Relaxed surfaces of Ta2NbHg (P4/nmm)

Miller indices refer to the conventional cell with roughly a = 3.3 Å, c = 14.2 Å. A slab's termination, or an adsorbate's site, needn't be the most stable one. Unless it was free, the lattice is the bulk crystal's, which may come from another functional.

A (001) slab (2 Hg, 2 Nb and 4 Ta atoms), relaxed in RPBE:
8
Lattice="3.3814 0 0 0 3.3814 0 0 0 26.6237" pbc="T T F"
Hg 2.536 2.536 7.405
Nb 0.845 0.845 9.332
Ta 2.536 2.536 10.844
Ta 0.845 0.845 12.456
Ta 2.536 2.536 14.168
Ta 0.845 0.845 15.78
Nb 2.536 2.536 17.292
Hg 0.845 0.845 19.219

A (001) slab with H added as an adsorbate (1 H, 8 Hg, 8 Nb and 16 Ta atoms), relaxed in RPBE with the first 20 atoms held:
33
Lattice="6.7628 0 0 0 6.7628 0 0 0 26.6237" pbc="T T F"
Hg 2.536 2.536 6.155
Hg 5.917 2.536 6.155
Hg 2.536 5.917 6.155
Hg 5.917 5.917 6.155
Nb 0.845 0.845 8.082
Nb 4.227 0.845 8.082
Nb 0.845 4.227 8.082
Nb 4.227 4.227 8.082
Ta 2.536 2.536 9.594
Ta 5.917 2.536 9.594
Ta 2.536 5.917 9.594
Ta 5.917 5.917 9.594
Ta 0.845 0.845 11.206
Ta 4.227 0.845 11.206
Ta 0.845 4.227 11.206
Ta 4.227 4.227 11.206
Ta 2.536 2.536 12.918
Ta 5.917 2.536 12.918
Ta 2.536 5.917 12.918
Ta 5.917 5.917 12.918
Ta 0.845 0.822 14.513
Ta 4.227 0.859 14.52
Ta 0.845 4.25 14.513
Ta 4.227 4.213 14.52
Nb 2.611 5.917 16.031
Nb 5.842 5.917 16.031
Nb 2.374 2.536 16.099
Nb 6.079 2.536 16.099
H 0.845 2.536 17.302
Hg 4.227 0.924 17.921
Hg 4.227 4.148 17.921
Hg 0.845 0.583 18.102
Hg 0.845 4.489 18.102

A (001) slab with H added as an adsorbate (1 H, 8 Hg, 8 Nb and 16 Ta atoms), relaxed in RPBE with the first 20 atoms held:
33
Lattice="6.7628 0 0 0 6.7628 0 0 0 26.6237" pbc="T T F"
Hg 2.536 2.536 6.155
Hg 5.917 2.536 6.155
Hg 2.536 5.917 6.155
Hg 5.917 5.917 6.155
Nb 0.845 0.845 8.082
Nb 4.227 0.845 8.082
Nb 0.845 4.227 8.082
Nb 4.227 4.227 8.082
Ta 2.536 2.536 9.594
Ta 5.917 2.536 9.594
Ta 2.536 5.917 9.594
Ta 5.917 5.917 9.594
Ta 0.845 0.845 11.206
Ta 4.227 0.845 11.206
Ta 0.845 4.227 11.206
Ta 4.227 4.227 11.206
Ta 2.536 2.536 12.918
Ta 5.917 2.536 12.918
Ta 2.536 5.917 12.918
Ta 5.917 5.917 12.918
Ta 0.854 0.845 14.476
Ta 4.218 0.845 14.476
Ta 0.851 4.22 14.556
Ta 4.221 4.22 14.556
Nb 5.917 2.319 16.056
Nb 2.536 6.112 16.065
Nb 5.917 6.058 16.083
Nb 2.536 2.39 16.192
Hg 0.712 4.239 17.77
Hg 4.36 4.239 17.77
H 2.536 3.27 18.071
Hg 0.82 0.735 18.169
Hg 4.252 0.735 18.169

A (001) slab with OH added as an adsorbate (1 H, 8 Hg, 8 Nb, 1 O and 16 Ta atoms), relaxed in RPBE with the first 20 atoms held:
34
Lattice="6.7628 0 0 0 6.7628 0 0 0 26.6237" pbc="T T F"
Hg 2.536 2.536 6.155
Hg 5.917 2.536 6.155
Hg 2.536 5.917 6.155
Hg 5.917 5.917 6.155
Nb 0.845 0.845 8.082
Nb 4.227 0.845 8.082
Nb 0.845 4.227 8.082
Nb 4.227 4.227 8.082
Ta 2.536 2.536 9.594
Ta 5.917 2.536 9.594
Ta 2.536 5.917 9.594
Ta 5.917 5.917 9.594
Ta 0.845 0.845 11.206
Ta 4.227 0.845 11.206
Ta 0.845 4.227 11.206
Ta 4.227 4.227 11.206
Ta 2.536 2.536 12.918
Ta 5.917 2.536 12.918
Ta 2.536 5.917 12.918
Ta 5.917 5.917 12.918
Ta 0.846 0.858 14.488
Ta 0.846 4.214 14.488
Ta 4.226 0.834 14.555
Ta 4.226 4.238 14.555
Nb 2.468 2.536 16.004
Nb 5.98 2.536 15.992
Nb 2.225 5.917 16.217
Nb 6.227 5.917 16.212
Hg 4.234 0.765 17.8
Hg 4.234 4.307 17.8
Hg 0.856 0.826 18.297
Hg 0.856 4.246 18.297
O 0.739 2.536 19.88
H 1.565 2.536 20.396

A (001) slab with OH added as an adsorbate (1 H, 8 Hg, 8 Nb, 1 O and 16 Ta atoms), relaxed in RPBE with the first 20 atoms held:
34
Lattice="6.7628 0 0 0 6.7628 0 0 0 26.6237" pbc="T T F"
Hg 2.536 2.536 6.155
Hg 5.917 2.536 6.155
Hg 2.536 5.917 6.155
Hg 5.917 5.917 6.155
Nb 0.845 0.845 8.082
Nb 4.227 0.845 8.082
Nb 0.845 4.227 8.082
Nb 4.227 4.227 8.082
Ta 2.536 2.536 9.594
Ta 5.917 2.536 9.594
Ta 2.536 5.917 9.594
Ta 5.917 5.917 9.594
Ta 0.845 0.845 11.206
Ta 4.227 0.845 11.206
Ta 0.845 4.227 11.206
Ta 4.227 4.227 11.206
Ta 2.536 2.536 12.918
Ta 5.917 2.536 12.918
Ta 2.536 5.917 12.918
Ta 5.917 5.917 12.918
Ta 0.856 0.863 14.502
Ta 4.217 0.864 14.494
Ta 0.866 4.213 14.569
Ta 4.206 4.213 14.568
Nb 5.907 2.431 16.006
Nb 5.901 5.985 15.962
Nb 2.554 6.165 16.113
Nb 2.547 2.395 16.279
Hg 0.646 4.383 17.795
Hg 4.455 4.372 17.84
Hg 0.693 0.659 18.136
Hg 4.393 0.659 18.177
O 2.534 3.041 18.444
H 2.512 2.428 19.201

A (001) slab (8 Hg, 8 Nb and 16 Ta atoms), relaxed in RPBE with the first 20 atoms held:
32
Lattice="6.7628 0 0 0 6.7628 0 0 0 26.6237" pbc="T T F"
Hg 2.536 2.536 6.155
Hg 5.917 2.536 6.155
Hg 2.536 5.917 6.155
Hg 5.917 5.917 6.155
Nb 0.845 0.845 8.082
Nb 4.227 0.845 8.082
Nb 0.845 4.227 8.082
Nb 4.227 4.227 8.082
Ta 2.536 2.536 9.594
Ta 5.917 2.536 9.594
Ta 2.536 5.917 9.594
Ta 5.917 5.917 9.594
Ta 0.845 0.845 11.206
Ta 4.227 0.845 11.206
Ta 0.845 4.227 11.206
Ta 4.227 4.227 11.206
Ta 2.536 2.536 12.918
Ta 5.917 2.536 12.918
Ta 2.536 5.917 12.918
Ta 5.917 5.917 12.918
Ta 4.227 0.838 14.529
Ta 0.845 0.853 14.527
Ta 0.845 4.22 14.527
Ta 4.227 4.234 14.529
Nb 2.578 2.536 16.039
Nb 5.875 2.536 16.039
Nb 2.485 5.917 16.042
Nb 5.969 5.917 16.042
Hg 4.227 0.82 17.97
Hg 0.846 0.871 17.98
Hg 0.846 4.201 17.98
Hg 4.227 4.252 17.97
